Relaxed structures: Pnma Sr2Sn(100) on Pbcn Rh2O3(100)

1 cell of Sr2Sn(100) on 2 of Rh2O3(100), with [010] along [001]; the film is strained by +2.7% and +0.5% in the plane and −2.0% along its normal. The learned potential PET-MAD placed the film on the substrate, for up to three pairs of terminations. DFT then relaxed up to 6 Å on each side of the interface, with the rest of the substrate held and the rest of the film rigid, and the same atoms of each slab alone.

The interface (84 O, 56 Rh, 12 Sn and 24 Sr atoms), relaxed in r2SCAN+rVV10:
176
Lattice="0 5.3801 0 -10.3537 0 0 0 0 64" pbc="T T F"
O -9.812 2.039 7.737
O -4.635 2.039 7.737
O -5.721 4.729 7.732
O -0.544 4.729 7.732
Rh -9.137 0.198 8.069
Rh -3.96 0.198 8.069
Rh -6.397 2.888 8.068
Rh -1.221 2.888 8.068
O -7.499 1.347 8.735
O -2.322 1.347 8.735
O -8.037 4.039 8.737
O -2.861 4.039 8.737
Rh -9.044 2.517 9.556
Rh -3.867 2.517 9.556
Rh -6.491 5.207 9.554
Rh -1.314 5.207 9.554
O -9.802 0.578 9.912
O -4.625 0.578 9.912
O -5.737 3.267 9.912
O -0.56 3.267 9.912
O -7.223 0.615 11.336
O -2.046 0.615 11.336
O -8.312 3.305 11.337
O -3.135 3.305 11.337
Rh -6.481 2.517 11.666
Rh -1.304 2.517 11.666
Rh -9.052 5.207 11.666
Rh -3.875 5.207 11.666
O -10.094 1.342 12.436
O -4.917 1.342 12.436
O -5.437 4.032 12.438
O -0.26 4.032 12.438
Rh -6.472 0.164 13.21
Rh -1.295 0.164 13.21
Rh -9.058 2.854 13.21
Rh -3.881 2.854 13.21
O -7.216 2.079 13.534
O -2.039 2.079 13.534
O -8.314 4.769 13.534
O -3.137 4.769 13.534
O -9.805 2.079 14.962
O -4.628 2.079 14.962
O -5.726 4.769 14.962
O -0.549 4.769 14.962
Rh -9.061 0.164 15.285
Rh -3.884 0.164 15.285
Rh -6.47 2.854 15.285
Rh -1.293 2.854 15.285
O -7.503 1.345 16.059
O -2.327 1.345 16.059
O -8.027 4.035 16.059
O -2.85 4.035 16.059
Rh -9.061 2.526 16.832
Rh -3.884 2.526 16.832
Rh -6.47 5.216 16.832
Rh -1.293 5.216 16.832
O -9.805 0.611 17.155
O -4.628 0.611 17.155
O -5.726 3.301 17.155
O -0.549 3.301 17.155
O -7.216 0.611 18.584
O -2.039 0.611 18.584
O -8.314 3.301 18.584
O -3.137 3.301 18.584
Rh -6.472 2.526 18.907
Rh -1.295 2.526 18.907
Rh -9.058 5.216 18.907
Rh -3.881 5.216 18.907
O -10.092 1.345 19.68
O -4.915 1.345 19.68
O -5.439 4.035 19.68
O -0.262 4.035 19.68
Rh -6.472 0.164 20.454
Rh -1.295 0.164 20.454
Rh -9.058 2.854 20.454
Rh -3.881 2.854 20.454
O -7.216 2.079 20.777
O -2.039 2.079 20.777
O -8.314 4.769 20.777
O -3.137 4.769 20.777
O -9.805 2.079 22.206
O -4.628 2.079 22.206
O -5.726 4.769 22.206
O -0.549 4.769 22.206
Rh -9.061 0.164 22.529
Rh -3.884 0.164 22.529
Rh -6.47 2.854 22.529
Rh -1.293 2.854 22.529
O -7.503 1.345 23.302
O -2.327 1.345 23.302
O -8.027 4.035 23.302
O -2.85 4.035 23.302
Rh -9.061 2.526 24.076
Rh -3.884 2.526 24.076
Rh -6.47 5.216 24.076
Rh -1.293 5.216 24.076
O -9.805 0.611 24.399
O -4.628 0.611 24.399
O -5.726 3.301 24.399
O -0.549 3.301 24.399
O -7.216 0.611 25.828
O -2.039 0.611 25.828
O -8.314 3.301 25.828
O -3.137 3.301 25.828
Rh -6.472 2.526 26.151
Rh -1.295 2.526 26.151
Rh -9.058 5.216 26.151
Rh -3.881 5.216 26.151
O -10.092 1.347 26.911
O -4.908 1.351 26.925
O -5.436 4.037 26.913
O -0.263 4.038 26.913
Rh -6.457 0.169 27.685
Rh -1.296 0.16 27.693
Rh -9.062 2.857 27.681
Rh -3.87 2.866 27.71
O -7.207 2.091 28.024
O -8.309 4.763 28.019
O -3.13 4.771 28.047
O -2.04 2.081 28.055
O -9.823 2.107 29.385
O -5.689 4.791 29.388
O -0.576 4.784 29.41
O -4.606 2.117 29.46
Rh -9.101 0.151 29.728
Rh -3.872 0.17 29.842
Rh -6.435 2.905 29.783
Rh -1.279 2.852 29.816
O -7.481 1.366 30.501
O -8.023 4.045 30.599
O -2.322 1.321 30.697
O -2.849 4.013 30.655
Rh -8.97 2.393 31.306
Rh -6.47 5.298 31.31
Rh -3.878 2.49 31.381
Rh -1.343 5.107 31.448
O -9.885 0.647 31.594
O -5.692 3.408 31.62
O -4.65 0.665 31.68
O -0.453 3.287 31.664
Sr -8.921 4.543 33.007
Sr -0.636 1.862 33.556
Sr -5.125 4.505 33.598
Sn -7.324 1.711 33.959
Sn -2.073 4.584 34.154
Sr -3.99 1.855 35.904
Sr -8.021 4.526 36.456
Sr -1.433 4.54 37.331
Sn -4.771 4.538 38.14
Sn -9.95 1.845 38.196
Sr -6.646 1.847 38.916
Sr -2.611 1.83 40.047
Sr -9.173 4.549 40.406
Sr -5.138 4.533 41.534
Sn -7.01 1.845 42.305
Sn -1.834 4.53 42.256
Sr -10.313 1.839 43.024
Sr -3.996 1.857 44.154
Sr -7.79 4.521 44.514
Sr -1.468 4.536 45.644
Sn -9.95 1.845 46.418
Sn -4.771 4.538 46.362
Sr -6.646 1.847 47.138
Sr -2.611 1.83 48.269
Sr -9.173 4.549 48.627
Sr -5.138 4.533 49.756
Sn -7.01 1.845 50.527
Sn -1.834 4.53 50.478
Sr -10.313 1.839 51.246
Sr -3.983 1.838 52.406
Sr -7.773 4.532 52.852
Sr -1.283 4.525 53.838
Sn -9.907 1.834 54.566
Sn -4.624 4.528 54.92
Sr -6.796 1.838 55.636
Sr -2.675 1.839 56.227

The strained slab of Pnma Sr2Sn(100) alone (12 Sn and 24 Sr atoms), relaxed in r2SCAN+rVV10:
36
Lattice="0 5.3801 0 -10.3537 0 0 0 0 38.4" pbc="T T F"
Sr -8.995 4.556 7.315
Sr -4.893 4.556 7.883
Sn -7.054 1.866 8.61
Sn -1.761 4.556 8.986
Sr -0.035 1.866 9.692
Sr -3.909 1.867 10.649
Sr -7.684 4.557 11.11
Sr -1.38 4.555 12.316
Sn -4.667 4.561 12.995
Sn -9.846 1.868 13.05
Sr -6.542 1.87 13.771
Sr -2.507 1.852 14.902
Sr -9.069 4.572 15.26
Sr -5.034 4.556 16.388
Sn -1.73 4.553 17.11
Sn -6.906 1.868 17.16
Sr -10.209 1.862 17.879
Sr -3.892 1.88 19.009
Sr -7.686 4.544 19.369
Sr -1.364 4.558 20.498
Sn -4.667 4.561 21.217
Sn -9.846 1.868 21.273
Sr -6.542 1.87 21.993
Sr -2.507 1.852 23.124
Sr -9.069 4.572 23.482
Sr -5.034 4.556 24.61
Sn -1.73 4.553 25.332
Sn -6.906 1.868 25.382
Sr -10.209 1.862 26.101
Sr -3.879 1.861 27.26
Sr -7.669 4.555 27.707
Sr -1.179 4.548 28.693
Sn -9.803 1.857 29.421
Sn -4.52 4.551 29.775
Sr -6.692 1.861 30.49
Sr -2.571 1.862 31.082
